Relaxed structures from a DFT study of SiBr2I adsorbed on Si-terminated HfSi(210) (axes b < c < a)

They can include metastable forms and reference structures, such as a clean host or a free molecule. Learned potentials proposed many of the starting structures, and made any amorphous part.

A slab (Br2Hf24ISi25), relaxed in rev-vdW-DF2 with the first 20 atoms held:
52
Lattice="11.48 0 0 -4.7718 9.3161 0 0 0 22.5" pbc="T T F"
Si 0.788 1.233 6
Si 4.815 4.577 6
Si -1.598 5.891 6
Si 2.429 9.235 6
Hf 9.566 1.217 6.156
Hf 3.223 2.393 6.156
Hf 7.18 5.875 6.156
Hf 0.837 7.051 6.156
Hf 6.514 2.595 6.669
Hf 0.172 3.771 6.669
Hf 4.129 7.253 6.669
Hf -2.214 8.428 6.669
Si 4.923 0.411 6.825
Si 8.95 3.754 6.825
Si 2.537 5.069 6.825
Si 6.564 8.412 6.825
Si 2.329 3.303 8.543
Si 7.395 4.618 8.543
Si -0.057 7.961 8.543
Si 5.009 9.276 8.543
Hf 4.692 4.622 8.746
Hf 0.739 1.116 8.751
Hf -1.649 5.769 8.758
Hf 2.305 9.272 8.762
Hf 4.029 1.339 9.218
Hf 9.186 2.476 9.238
Hf 1.649 6.006 9.245
Hf 6.791 7.144 9.244
Si -2.313 8.422 9.346
Si 6.462 2.524 9.394
Si 0.075 3.77 9.353
Si 4.073 7.185 9.409
Si 4.931 3.315 11.246
Hf 2.234 3.353 11.171
Hf 7.373 4.541 11.2
Hf -0.14 8.024 11.178
Hf 4.992 9.214 11.188
Si -0.139 2.095 11.335
Si -2.524 6.761 11.345
Si 2.572 7.994 11.375
Hf 1.592 0.107 11.617
Hf -0.8 4.761 11.639
Hf 6.738 1.26 11.775
Hf 4.372 5.879 11.799
Si 3.959 1.232 12.02
Si 9.082 2.547 12.024
Si 6.679 7.261 12.019
Si 1.585 5.877 12.058
Si 6.9 4.442 13.79
Br 4.617 5.216 14.449
I 6.515 1.877 14.688
Br 8.094 5.349 15.508

A slab (Br2Hf24ISi25), relaxed in rev-vdW-DF2 with the first 20 atoms held:
52
Lattice="11.48 0 0 -4.7718 9.3161 0 0 0 22.5" pbc="T T F"
Si 0.788 1.233 6
Si 4.815 4.577 6
Si -1.598 5.891 6
Si 2.429 9.235 6
Hf 9.566 1.217 6.156
Hf 3.223 2.393 6.156
Hf 7.18 5.875 6.156
Hf 0.837 7.051 6.156
Hf 6.514 2.595 6.669
Hf 0.172 3.771 6.669
Hf 4.129 7.253 6.669
Hf -2.214 8.428 6.669
Si 4.923 0.411 6.825
Si 8.95 3.754 6.825
Si 2.537 5.069 6.825
Si 6.564 8.412 6.825
Si 2.329 3.303 8.543
Si 7.395 4.618 8.543
Si -0.057 7.961 8.543
Si 5.009 9.276 8.543
Hf 4.692 4.622 8.746
Hf 0.739 1.116 8.75
Hf -1.649 5.769 8.758
Hf 2.305 9.271 8.762
Hf 4.029 1.34 9.219
Hf 9.186 2.476 9.239
Hf 1.649 6.006 9.246
Hf 6.791 7.145 9.244
Si -2.313 8.422 9.346
Si 6.463 2.524 9.392
Si 0.076 3.771 9.352
Si 4.073 7.185 9.409
Si 4.93 3.313 11.244
Hf 2.233 3.352 11.172
Hf 7.371 4.54 11.2
Hf -0.142 8.022 11.178
Hf 4.989 9.214 11.188
Si -0.142 2.095 11.329
Si -2.526 6.761 11.344
Si 2.571 7.992 11.373
Hf 1.59 0.107 11.617
Hf -0.801 4.761 11.639
Hf 6.737 1.258 11.77
Hf 4.372 5.877 11.8
Si 3.959 1.23 12.02
Si 9.079 2.546 12.025
Si 6.678 7.261 12.017
Si 1.583 5.877 12.058
Si 6.901 4.434 13.792
Br 4.616 5.219 14.446
I 6.512 1.879 14.69
Br 8.093 5.346 15.51

A slab (Br2Hf24ISi25), relaxed in rev-vdW-DF2 with the first 20 atoms held:
52
Lattice="11.48 0 0 -4.7718 9.3161 0 0 0 22.5" pbc="T T F"
Si 0.788 1.233 6
Si 4.815 4.577 6
Si -1.598 5.891 6
Si 2.429 9.235 6
Hf 9.566 1.217 6.156
Hf 3.223 2.393 6.156
Hf 7.18 5.875 6.156
Hf 0.837 7.051 6.156
Hf 6.514 2.595 6.669
Hf 0.172 3.771 6.669
Hf 4.129 7.253 6.669
Hf -2.214 8.428 6.669
Si 4.923 0.411 6.825
Si 8.95 3.754 6.825
Si 2.537 5.069 6.825
Si 6.564 8.412 6.825
Si 2.329 3.303 8.543
Si 7.395 4.618 8.543
Si -0.057 7.961 8.543
Si 5.009 9.276 8.543
Hf 4.693 4.613 8.747
Hf 2.305 9.28 8.736
Hf 0.74 1.115 8.761
Hf -1.65 5.768 8.757
Hf 4.031 1.339 9.231
Hf 9.174 2.491 9.248
Hf 1.638 6.001 9.221
Hf 6.801 7.146 9.239
Si 4.072 7.182 9.337
Si -2.306 8.42 9.345
Si 6.457 2.525 9.405
Si 0.069 3.775 9.39
Hf 2.256 3.348 11.17
Hf -0.133 8.009 11.174
Hf 5.015 9.179 11.158
Si -0.106 2.078 11.334
Si 4.947 3.303 11.319
Hf 7.359 4.526 11.296
Si -2.522 6.733 11.339
Si 2.588 7.971 11.274
Hf 1.593 0.082 11.621
Hf 4.373 5.898 11.608
Hf 6.711 1.185 11.786
Hf -0.755 4.766 11.795
Si 3.94 1.216 12.028
Si 9.072 2.458 11.983
Si 1.667 5.886 12.019
Si 6.659 7.244 12.011
Br 7.103 4.632 14.169
Si 8.816 2.939 14.348
Br -0.739 4.812 14.433
I 6.759 0.805 14.597

A slab (Br2Hf24ISi25), relaxed in rev-vdW-DF2 with the first 20 atoms held:
52
Lattice="11.48 0 0 -4.7718 9.3161 0 0 0 22.5" pbc="T T F"
Si 0.788 1.233 6
Si 4.815 4.577 6
Si -1.598 5.891 6
Si 2.429 9.235 6
Hf 9.566 1.217 6.156
Hf 3.223 2.393 6.156
Hf 7.18 5.875 6.156
Hf 0.837 7.051 6.156
Hf 6.514 2.595 6.669
Hf 0.172 3.771 6.669
Hf 4.129 7.253 6.669
Hf -2.214 8.428 6.669
Si 4.923 0.411 6.825
Si 8.95 3.754 6.825
Si 2.537 5.069 6.825
Si 6.564 8.412 6.825
Si 2.329 3.303 8.543
Si 7.395 4.618 8.543
Si -0.057 7.961 8.543
Si 5.009 9.276 8.543
Hf 4.693 4.622 8.746
Hf 0.74 1.115 8.751
Hf -1.649 5.769 8.757
Hf 2.304 9.271 8.76
Hf 4.029 1.34 9.22
Hf 9.185 2.476 9.237
Hf 1.648 6.007 9.246
Hf 6.792 7.144 9.245
Si -2.312 8.421 9.346
Si 6.461 2.522 9.395
Si 0.076 3.77 9.352
Si 4.073 7.186 9.407
Si 4.927 3.318 11.249
Hf 2.234 3.355 11.172
Hf 7.374 4.53 11.201
Hf -0.144 8.024 11.178
Hf 4.994 9.212 11.188
Si -0.132 2.093 11.332
Si -2.527 6.756 11.344
Si 2.57 7.999 11.37
Hf 1.589 0.099 11.618
Hf -0.797 4.761 11.641
Hf 6.737 1.269 11.786
Hf 4.365 5.882 11.787
Si 3.955 1.23 12.018
Si 9.094 2.539 12.014
Si 6.677 7.246 12.023
Si 1.582 5.883 12.058
Si 7.005 4.231 13.792
Br 6.559 1.867 14.49
I 4.588 5.159 14.647
Br 8.375 4.881 15.501

A slab (Br2Hf24ISi25), relaxed in rev-vdW-DF2 with the first 20 atoms held:
52
Lattice="11.48 0 0 -4.7718 9.3161 0 0 0 22.5" pbc="T T F"
Si 0.788 1.233 6
Si 4.815 4.577 6
Si -1.598 5.891 6
Si 2.429 9.235 6
Hf 9.566 1.217 6.156
Hf 3.223 2.393 6.156
Hf 7.18 5.875 6.156
Hf 0.837 7.051 6.156
Hf 6.514 2.595 6.669
Hf 0.172 3.771 6.669
Hf 4.129 7.253 6.669
Hf -2.214 8.428 6.669
Si 4.923 0.411 6.825
Si 8.95 3.754 6.825
Si 2.537 5.069 6.825
Si 6.564 8.412 6.825
Si 2.329 3.303 8.543
Si 7.395 4.618 8.543
Si -0.057 7.961 8.543
Si 5.009 9.276 8.543
Hf 4.692 4.61 8.745
Hf 2.301 9.269 8.748
Hf 0.736 1.116 8.773
Hf -1.638 5.768 8.754
Hf 4.028 1.352 9.23
Hf 1.645 5.998 9.235
Hf 6.793 7.145 9.225
Hf 9.192 2.485 9.256
Si 6.461 2.519 9.357
Si 0.082 3.771 9.406
Si 4.068 7.18 9.35
Si -2.309 8.434 9.387
Hf 2.267 3.332 11.189
Hf 7.383 4.514 11.179
Si -2.554 6.719 11.236
Hf -0.14 7.995 11.183
Hf 5.013 9.175 11.186
Si 4.973 3.324 11.334
Si 2.588 7.974 11.34
Si -0.126 2.073 11.381
Hf 6.753 1.232 11.641
Hf 4.365 5.891 11.614
Hf 1.617 0.066 11.794
Hf -0.804 4.776 11.806
Si 4.024 1.235 12.018
Si 1.662 5.848 12.021
Si 6.662 7.15 12.015
Si 9.054 2.511 12.063
Si -0.6 7.751 13.751
Br -1.246 5.447 14.451
Br -2.753 8.803 14.49
I 0.923 8.427 15.646
